Relaxed structures from a DFT study of an ordered monolayer of the phosphonic acid C11H25O4P (R-PO(OH)2 → RPO3H* + H*, R = 11-hydroxyundecyl, H* on a surface anion) on bare monoclinic WO3(001)

They can include metastable forms, forms that only their symmetry keeps from distorting, and reference structures, such as a clean host or a free molecule. Many lattices were held, and may come from another functional. Learned potentials proposed many of the starting structures, and made any amorphous part.

A slab (22 C, 50 H, 56 O, 2 P and 16 W atoms), relaxed in rev-vdW-DF2 with the first 32 atoms held:
146
Lattice="5.1873 5.2081 0 -5.2289 5.2081 0 0 0 54" pbc="T T F"
O -1.098 1.441 1.007
O -0.805 6.32 1
O -2.29 4.812 2.746
O 2.88 4.854 2.699
W -1.08 6.256 2.661
W 4.048 6.331 2.661
O -4.856 5.127 2.781
O -2.564 7.489 2.782
O 0.109 2.528 3.24
O 0.368 5.108 3.168
O 2.628 7.508 3.171
O 0.051 7.768 3.194
W 1.564 3.659 3.407
W -3.744 3.763 3.408
O 4.067 5.947 4.964
O -1.424 6.228 4.975
O 1.916 3.687 5.095
O -3.694 4.072 5.104
W -1.072 1.102 6.664
O 0.459 2.131 6.727
O -2.209 2.538 6.728
O 0.05 4.708 6.725
W -1.014 6.202 6.665
O 0.395 7.387 6.666
O 2.626 5.152 7.223
O -2.19 7.699 7.233
O -0.018 9.959 7.222
W 1.601 3.622 7.293
W -3.709 3.694 7.293
O -2.533 5.107 7.284
O -0.984 1.367 8.868
O -0.675 6.237 8.857
O 1.201 3.583 9.012
O 1.481 8.49 9.007
O -2.042 4.608 10.643
O 3.132 4.633 10.565
W -1.023 6.181 10.601
W 4.16 6.186 10.601
O -2.577 7.24 10.64
O -4.652 5.154 10.754
O 2.615 7.22 11.006
O 0.559 5.157 11.104
O -0.004 7.762 11.114
O 0.052 2.515 11.183
W 1.577 3.576 11.152
W 1.561 8.79 11.151
O 4.068 5.948 12.785
O -1.294 6.124 12.791
O 1.98 3.547 12.877
O -3.441 3.773 12.899
O 0.074 4.48 14.547
W 4.283 6.05 14.546
W -0.912 6.066 14.528
O 0.616 7.124 14.528
O 0.639 1.895 14.552
O 0.028 9.673 14.742
O -1.977 2.446 14.868
W -3.517 3.505 15.046
W 1.69 3.482 15.027
O -2.531 5.07 15.032
O 2.65 5.077 14.99
O -1.991 7.647 15.016
O -0.69 0.803 16.715
O -0.639 5.944 16.689
O 1.345 3.388 16.773
O 1.408 8.534 16.803
H 2.032 2.182 17.511
H 0.087 3.12 17.613
H 2.016 7.397 17.601
H 0.075 8.317 17.554
P -1.193 1.363 18.036
O -2.778 6.624 18.03
P -1.209 6.561 17.958
O -0.733 8.056 18.115
O -0.666 2.835 18.238
O 2.432 6.653 18.166
H 0.077 4.963 19.166
H 0.055 10.121 19.168
H -2.417 4.249 19.266
H 2.796 4.219 19.295
C -0.755 5.63 19.44
C 4.469 5.586 19.474
C -1.929 4.849 20.051
C 3.29 4.811 20.083
H -0.296 1.087 20.208
H -0.356 6.365 20.161
H 2.536 5.529 20.448
H -2.69 5.563 20.412
H -0.711 3.249 20.85
H 2.054 2.522 20.892
H 2.055 7.75 20.862
H -0.741 8.401 20.879
C -1.512 3.928 21.195
C 3.696 3.883 21.225
C -2.703 3.116 21.708
C 2.493 3.09 21.738
H -3.502 3.81 22.035
H -1.079 4.521 22.025
H 1.705 3.797 22.063
H 4.139 4.469 22.054
H -4.099 6.026 22.529
H 1.137 6.048 22.507
H 3.593 6.65 22.528
H -1.641 6.621 22.565
C -2.419 7.341 22.884
C 2.815 7.368 22.852
C -3.651 6.584 23.377
C 1.586 6.608 23.352
H 0.806 2.105 23.694
H -1.928 2.729 23.692
H 0.815 7.336 23.671
H -1.977 7.909 23.726
H 0.172 4.359 24.125
H -2.613 4.873 24.206
H 2.629 4.9 24.183
H 0.118 9.538 24.15
C -3.371 5.615 24.525
C 1.871 5.641 24.502
C -4.628 4.888 25.001
C 0.613 4.914 24.977
H -0.165 0.421 25.3
H -0.152 5.656 25.277
H -2.915 6.16 25.375
H 2.326 6.188 25.351
H -0.88 2.715 25.711
H -0.938 7.903 25.746
H 1.605 3.189 25.827
H 1.55 8.372 25.854
C 0.854 3.943 26.133
C 0.801 9.127 26.159
C -0.431 3.239 26.575
C -0.483 8.427 26.607
H -1.165 3.995 26.912
H -1.213 9.185 26.948
H -3.938 4.467 27.011
H 1.299 4.489 26.987
H 0.549 1.476 27.371
H 0.494 6.659 27.397
C -0.201 2.221 27.683
C -0.25 7.408 27.714
O -1.381 1.454 27.992
O -1.43 6.648 28.036
H -2.065 2.072 28.314
H -2.109 7.269 28.361
H 0.183 2.724 28.594
H 0.145 7.91 28.621

A slab (22 C, 50 H, 56 O, 2 P and 16 W atoms), relaxed in rev-vdW-DF2 with the first 32 atoms held:
146
Lattice="5.1873 5.2081 0 -5.2289 5.2081 0 0 0 54" pbc="T T F"
O -1.098 1.441 1.007
O -0.805 6.32 1
O -2.29 4.812 2.746
O 2.88 4.854 2.699
W -1.08 6.256 2.661
W 4.048 6.331 2.661
O -4.856 5.127 2.781
O -2.564 7.489 2.782
O 0.109 2.528 3.24
O 0.368 5.108 3.168
O 2.628 7.508 3.171
O 0.051 7.768 3.194
W 1.564 3.659 3.407
W -3.744 3.763 3.408
O 4.067 5.947 4.964
O -1.424 6.228 4.975
O 1.916 3.687 5.095
O -3.694 4.072 5.104
W -1.072 1.102 6.664
O 0.459 2.131 6.727
O -2.209 2.538 6.728
O 0.05 4.708 6.725
W -1.014 6.202 6.665
O 0.395 7.387 6.666
O 2.626 5.152 7.223
O -2.19 7.699 7.233
O -0.018 9.959 7.222
W 1.601 3.622 7.293
W -3.709 3.694 7.293
O -2.533 5.107 7.284
O -0.984 1.367 8.868
O -0.675 6.237 8.857
O 1.194 3.576 9.01
O 1.511 8.438 8.998
O 3.129 4.647 10.526
O -2.03 4.593 10.617
O -4.616 5.113 10.609
W 4.245 6.136 10.589
W -1.035 6.172 10.594
O -2.555 7.251 10.643
O 0.554 5.153 11.1
O 2.685 7.219 11.135
O 0.025 7.737 11.128
W 1.604 8.73 11.146
O 0.097 2.479 11.212
W 1.587 3.598 11.152
O 4.265 5.724 12.746
O -1.31 6.067 12.784
O 2.03 3.628 12.86
O -3.526 3.919 12.877
O 0.728 1.931 14.448
O -1.921 2.451 14.448
O 0.643 7.159 14.413
W -0.819 0.921 14.473
W -0.916 6.146 14.514
O 0.135 4.538 14.612
O -1.94 7.676 14.934
W -3.47 3.483 14.986
W 1.7 3.566 15.044
O 2.766 5.109 15.047
O 0.106 9.712 15.038
O -2.433 5.025 15.105
O -0.663 1.321 16.615
H -0.782 9.165 16.643
O -0.554 6.197 16.68
O 1.773 8.202 16.699
O 1.462 3.336 16.761
H -2.368 3.886 17.506
H 2.132 6.795 17.54
O 4.113 4.171 17.554
H -2.928 7.421 17.572
P 4.028 5.736 17.808
P -1.298 5.838 17.955
O -1.685 4.322 18.11
O 2.535 6.101 18.156
O -2.632 6.647 18.155
H 0.488 2.747 18.994
H 0.688 7.921 18.978
H -4.487 5.416 19.111
C -0.213 0.723 19.311
H 0.577 5.366 19.264
C -0.29 6.028 19.424
C 0.065 2.144 19.813
C 0.178 7.43 19.822
H -0.875 2.639 20.111
H 4.44 5.331 20.071
H -0.698 8.06 20.064
H -0.891 5.581 20.237
H -2.915 3.914 20.637
H 2.157 3.88 20.551
H -3.354 6.609 20.713
H 1.939 6.635 20.771
C 1.045 2.078 20.988
C 1.119 7.333 21.024
C 1.647 3.414 21.419
C -3.463 3.45 21.482
H 0.849 4.118 21.723
H 0.921 9.369 21.758
H 0.543 1.608 21.857
H 0.576 6.87 21.873
H 3.893 4.956 22.205
H -1.258 4.979 22.316
H -1.82 7.699 22.266
H -1.745 2.511 22.399
C 2.638 3.228 22.57
C -2.518 3.257 22.67
C 3.328 4.504 23.045
C -1.831 4.533 23.152
H 2.569 5.256 23.334
H 2.107 2.768 23.426
H -2.593 5.286 23.429
H 2.103 8.019 23.511
H 0.467 0.66 23.796
H 0.478 5.909 23.916
H -0.229 8.673 23.949
H -0.165 3.5 24.066
C -0.952 9.469 24.221
C -0.891 4.292 24.335
C -0.143 0.302 24.648
C -0.126 5.541 24.769
H -0.86 1.118 24.86
H -0.844 6.354 24.992
H 3.699 3.87 25.081
H -1.473 3.899 25.192
H -2.979 6.771 25.296
H 2.264 6.794 25.425
H -3.781 4.451 25.667
H 1.464 4.458 25.759
C -4.458 5.304 25.858
C 0.793 5.312 25.97
C -3.622 6.546 26.168
H 0.957 2.226 26.295
C 1.644 6.537 26.305
H 1.008 7.422 26.495
H 0.125 10.227 26.742
H 0.192 5.012 26.851
H -1.003 2.143 27.043
H -1.107 7.437 26.986
H 3.116 5.376 27.406
H -2.157 5.471 27.365
C -2.742 6.409 27.406
C 2.561 6.329 27.506
O -1.876 7.548 27.576
O -1.722 2.224 27.696
H -3.362 6.367 28.315
H 1.971 6.264 28.434

A slab (22 C, 50 H, 56 O, 2 P and 16 W atoms), relaxed in rev-vdW-DF2 with the first 32 atoms held:
146
Lattice="5.1873 5.2081 0 -5.2289 5.2081 0 0 0 54" pbc="T T F"
O -1.098 1.441 1.007
O -0.805 6.32 1
O -2.29 4.812 2.746
O 2.88 4.854 2.699
W -1.08 6.256 2.661
W 4.048 6.331 2.661
O -4.856 5.127 2.781
O -2.564 7.489 2.782
O 0.109 2.528 3.24
O 0.368 5.108 3.168
O 2.628 7.508 3.171
O 0.051 7.768 3.194
W 1.564 3.659 3.407
W -3.744 3.763 3.408
O 4.067 5.947 4.964
O -1.424 6.228 4.975
O 1.916 3.687 5.095
O -3.694 4.072 5.104
W -1.072 1.102 6.664
O 0.459 2.131 6.727
O -2.209 2.538 6.728
O 0.05 4.708 6.725
W -1.014 6.202 6.665
O 0.395 7.387 6.666
O 2.626 5.152 7.223
O -2.19 7.699 7.233
O -0.018 9.959 7.222
W 1.601 3.622 7.293
W -3.709 3.694 7.293
O -2.533 5.107 7.284
O -0.984 1.367 8.868
O -0.675 6.237 8.857
O 1.208 3.581 9.013
O 1.491 8.461 9.002
O -2.034 4.596 10.625
O 3.138 4.64 10.562
W -1.028 6.167 10.597
W 4.212 6.166 10.596
O -4.632 5.134 10.677
O -2.56 7.242 10.653
O 0.561 5.156 11.103
O 2.651 7.218 11.069
O 0.01 7.745 11.133
W 1.58 8.753 11.147
O 0.077 2.502 11.188
W 1.592 3.589 11.16
O 4.175 5.87 12.773
O -1.298 6.067 12.8
O 1.995 3.578 12.88
O -3.48 3.854 12.887
W -0.882 0.884 14.53
W -0.922 6.074 14.535
O 0.623 7.129 14.484
O 0.678 1.911 14.576
O 0.111 4.494 14.606
O -1.958 2.453 14.685
O 0.063 9.702 14.857
O 2.706 5.078 15.01
O -1.973 7.635 14.984
W 1.662 8.687 15.02
W 1.702 3.497 15.069
O -2.479 5.032 15.096
O -0.719 1.076 16.714
O -0.564 6.079 16.721
O 1.461 3.44 16.825
O 1.502 8.432 16.78
H -0.013 8.792 17.28
H -2.502 3.825 17.583
H -2.857 7.345 17.596
O -0.937 9.061 17.594
H 1.981 4.766 17.672
P 4.053 5.392 17.868
P -1.323 5.715 17.983
O -1.738 4.209 18.135
O -2.669 6.534 18.149
O 2.514 5.44 18.21
H 0.458 2.558 19.018
H 0.911 7.571 19.014
H -4.497 5.253 19.216
C -0.241 0.543 19.382
H 0.424 5.105 19.426
C -0.356 5.883 19.491
C 0.028 1.976 19.848
C 0.271 7.23 19.844
H -0.522 7.985 19.982
H -0.912 2.481 20.131
H 4.427 5.167 20.164
H -1.05 5.559 20.289
H 2.146 3.701 20.611
H -2.855 3.649 20.728
H -3.405 6.433 20.768
H 1.913 6.363 20.939
C 1 1.915 21.034
C 1.115 7.11 21.114
C 1.62 3.24 21.471
C 1.75 8.425 21.566
H 0.832 3.956 21.774
H 0.959 9.162 21.804
H 0.486 1.453 21.9
H 0.492 6.706 21.937
H 3.888 4.74 22.274
H -1.866 7.495 22.328
H -1.238 4.723 22.418
H -1.763 2.265 22.547
C 2.601 3.034 22.63
C -2.53 3.029 22.783
C 3.308 4.3 23.111
C -1.835 4.305 23.253
H 2.557 5.064 23.39
H 2.058 2.581 23.482
H -2.591 5.075 23.497
H 2.062 7.819 23.618
H -4.777 5.644 23.884
H 0.477 5.664 24.023
H -0.268 8.457 24.035
H -0.202 3.271 24.222
C -0.987 9.259 24.297
C -0.922 4.079 24.459
C 5.014 5.297 24.729
H -0.888 0.912 24.925
C -0.147 5.328 24.874
H -0.859 6.156 25.06
H 3.651 3.668 25.152
H -1.523 3.714 25.314
H -3.028 6.564 25.42
H 2.248 6.564 25.526
H -3.828 4.238 25.775
H 1.408 4.258 25.935
C -4.511 5.09 25.955
C 0.745 5.128 26.1
C -3.68 6.332 26.283
H 0.897 2.009 26.409
C 1.605 6.355 26.402
H 0.973 7.254 26.535
H 0.057 10.011 26.827
H 0.124 4.87 26.98
H -1.187 7.224 27.099
H -1.054 1.993 27.193
H -2.23 5.245 27.488
C -2.811 6.186 27.528
H 3.055 5.246 27.583
C 2.49 6.196 27.634
O -1.941 7.319 27.711
O -1.805 2.107 27.805
H -3.438 6.142 28.434
H 1.876 6.161 28.547

A slab (11 C, 25 H, 52 O, 1 P and 16 W atoms), relaxed in rev-vdW-DF2 with the first 32 atoms held:
105
Lattice="5.1873 5.2081 0 -5.2289 5.2081 0 0 0 54" pbc="T T F"
O -1.098 1.441 1.007
O -0.805 6.32 1
O -2.29 4.812 2.746
O 2.88 4.854 2.699
W -1.08 6.256 2.661
W 4.048 6.331 2.661
O -4.856 5.127 2.781
O -2.564 7.489 2.782
O 0.109 2.528 3.24
O 0.368 5.108 3.168
O 2.628 7.508 3.171
O 0.051 7.768 3.194
W 1.564 3.659 3.407
W -3.744 3.763 3.408
O 4.067 5.947 4.964
O -1.424 6.228 4.975
O 1.916 3.687 5.095
O -3.694 4.072 5.104
W -1.072 1.102 6.664
O 0.459 2.131 6.727
O -2.209 2.538 6.728
O 0.05 4.708 6.725
W -1.014 6.202 6.665
O 0.395 7.387 6.666
O 2.626 5.152 7.223
O -2.19 7.699 7.233
O -0.018 9.959 7.222
W 1.601 3.622 7.293
W -3.709 3.694 7.293
O -2.533 5.107 7.284
O -0.984 1.367 8.868
O -0.675 6.237 8.857
O 1.196 3.575 9.013
O 1.514 8.465 9.003
O 3.117 4.641 10.539
W 4.215 6.138 10.577
W -1.012 6.19 10.602
O -2.555 7.253 10.642
O -2.03 4.611 10.662
O -4.633 5.121 10.66
O 0.554 5.14 11.122
O 2.681 7.223 11.115
O 0.033 7.743 11.117
O 0.084 2.468 11.22
W 1.579 3.573 11.174
W 1.613 8.758 11.182
O 4.169 5.717 12.743
O -1.3 6.15 12.795
O 2.011 3.566 12.892
O -3.518 3.869 12.918
W 4.231 6.114 14.446
O 0.08 2.448 14.506
O 0.556 5.081 14.523
W -0.972 6.194 14.542
O 0.083 7.747 14.608
O 2.699 7.206 14.776
O -2.039 4.634 15.017
O -2.538 7.236 15.023
W 1.616 3.569 15.095
O -4.705 5.137 15.07
W -3.555 3.557 15.164
O 3.145 4.691 15.188
O -0.628 6.209 16.643
O 1.16 3.561 16.78
O 1.562 8.626 16.905
H -3.013 4.78 17.754
H -1.404 8.79 17.786
H 0.256 4.151 17.925
P -1.104 5.872 18.045
O -2.658 5.627 18.159
O -0.376 4.586 18.592
H 3.192 6.072 18.652
C -1.536 8.511 18.847
H 2.615 3.115 18.99
H 0.335 7.402 19.046
C -0.751 7.227 19.149
H -0.043 9.95 19.477
C 4.152 4.454 19.746
C 3.246 5.685 19.69
H -2.662 3.165 19.755
H 2.206 5.384 19.941
H -0.936 6.878 20.18
H -0.497 1.971 20.285
C -1.475 1.588 20.635
H -3.083 5.43 20.694
C -2.457 2.753 20.761
H -1.026 9.305 20.793
H 1.763 7.584 21.151
H 1.995 2.571 21.309
H -0.961 4.21 21.312
H 3.891 6.366 21.64
C -1.951 3.874 21.672
C -2.9 5.073 21.726
H 1.803 4.874 21.974
H -3.887 4.75 22.11
H -1.331 6.451 22.309
C 2.005 2.301 22.386
C -2.387 6.241 22.573
H 0.953 2.11 22.663
H -1.786 3.478 22.692
O 1.771 4.695 22.933
H 3.597 3.656 22.973
C 2.519 3.493 23.182
H -2.37 5.951 23.639
H 2.422 3.31 24.264

A slab (11 C, 25 H, 52 O, 1 P and 16 W atoms), relaxed in rev-vdW-DF2 with the first 32 atoms held:
105
Lattice="5.1873 5.2081 0 -5.2289 5.2081 0 0 0 54" pbc="T T F"
O -1.098 1.441 1.007
O -0.805 6.32 1
O -2.29 4.812 2.746
O 2.88 4.854 2.699
W -1.08 6.256 2.661
W 4.048 6.331 2.661
O -4.856 5.127 2.781
O -2.564 7.489 2.782
O 0.109 2.528 3.24
O 0.368 5.108 3.168
O 2.628 7.508 3.171
O 0.051 7.768 3.194
W 1.564 3.659 3.407
W -3.744 3.763 3.408
O 4.067 5.947 4.964
O -1.424 6.228 4.975
O 1.916 3.687 5.095
O -3.694 4.072 5.104
W -1.072 1.102 6.664
O 0.459 2.131 6.727
O -2.209 2.538 6.728
O 0.05 4.708 6.725
W -1.014 6.202 6.665
O 0.395 7.387 6.666
O 2.626 5.152 7.223
O -2.19 7.699 7.233
O -0.018 9.959 7.222
W 1.601 3.622 7.293
W -3.709 3.694 7.293
O -2.533 5.107 7.284
O -0.984 1.367 8.868
O -0.675 6.237 8.857
O 1.206 3.591 9.014
O 1.484 8.471 9.005
O -2.054 4.607 10.624
O 3.122 4.653 10.582
W -1.046 6.174 10.581
W 4.203 6.179 10.601
O -2.567 7.261 10.641
O -4.648 5.133 10.704
O 0.534 5.157 11.125
O 2.647 7.23 11.072
O 0.002 7.74 11.146
O 0.072 2.503 11.193
W 1.582 3.603 11.181
W 1.565 8.758 11.178
O 4.157 5.878 12.794
O -1.397 6.08 12.755
O 1.97 3.572 12.905
O -3.483 3.843 12.916
W -0.994 6.101 14.456
O 0.632 1.963 14.572
W 4.286 6.082 14.555
O 0.533 7.147 14.563
O -2.018 2.433 14.709
O 0.074 4.569 14.701
O 0.084 9.733 14.889
O 2.704 5.05 15.033
W 1.664 3.503 15.147
O -1.998 7.595 15.103
W 1.66 8.703 15.131
O -2.443 5.044 15.21
O -0.733 1.036 16.674
O 1.504 8.358 16.838
O 1.358 3.443 16.863
H 0.133 3.173 17.893
H 2.014 7.248 17.853
P -1.121 1.403 18.091
H -0.607 8.87 18.117
O -0.677 2.881 18.421
O 2.527 6.553 18.385
H -4.511 5.612 19.124
H 0.035 6.528 19.067
C -0.807 9.225 19.143
H 3.34 3.895 19.324
C 4.814 5.496 19.266
H 1.034 4.398 19.923
H 1.082 8.623 19.99
C -0.194 6.895 20.084
C 0.008 8.406 20.147
H -0.608 0.683 20.27
H -1.255 6.643 20.269
H 1.755 2.139 20.75
C 0.684 4.649 20.941
H -0.353 4.271 21.005
H 1.737 6.532 20.974
C 0.699 6.167 21.094
H -0.226 8.76 21.17
H -2.612 5.106 21.433
C 1.466 2.394 21.789
H 0.41 2.088 21.905
H 2.602 4.243 21.87
C 1.548 3.91 21.963
H 0.383 6.441 22.122
H -3.995 4.948 22.53
C -2.946 5.296 22.47
H -1.848 7.149 22.696
C -2.896 6.799 22.759
H 2.298 7.931 22.906
O -1.988 3.083 23.005
H 1.232 4.179 22.989
C -2.087 4.461 23.41
H -1.05 4.832 23.413
H -3.226 6.995 23.797
H -2.468 4.534 24.448
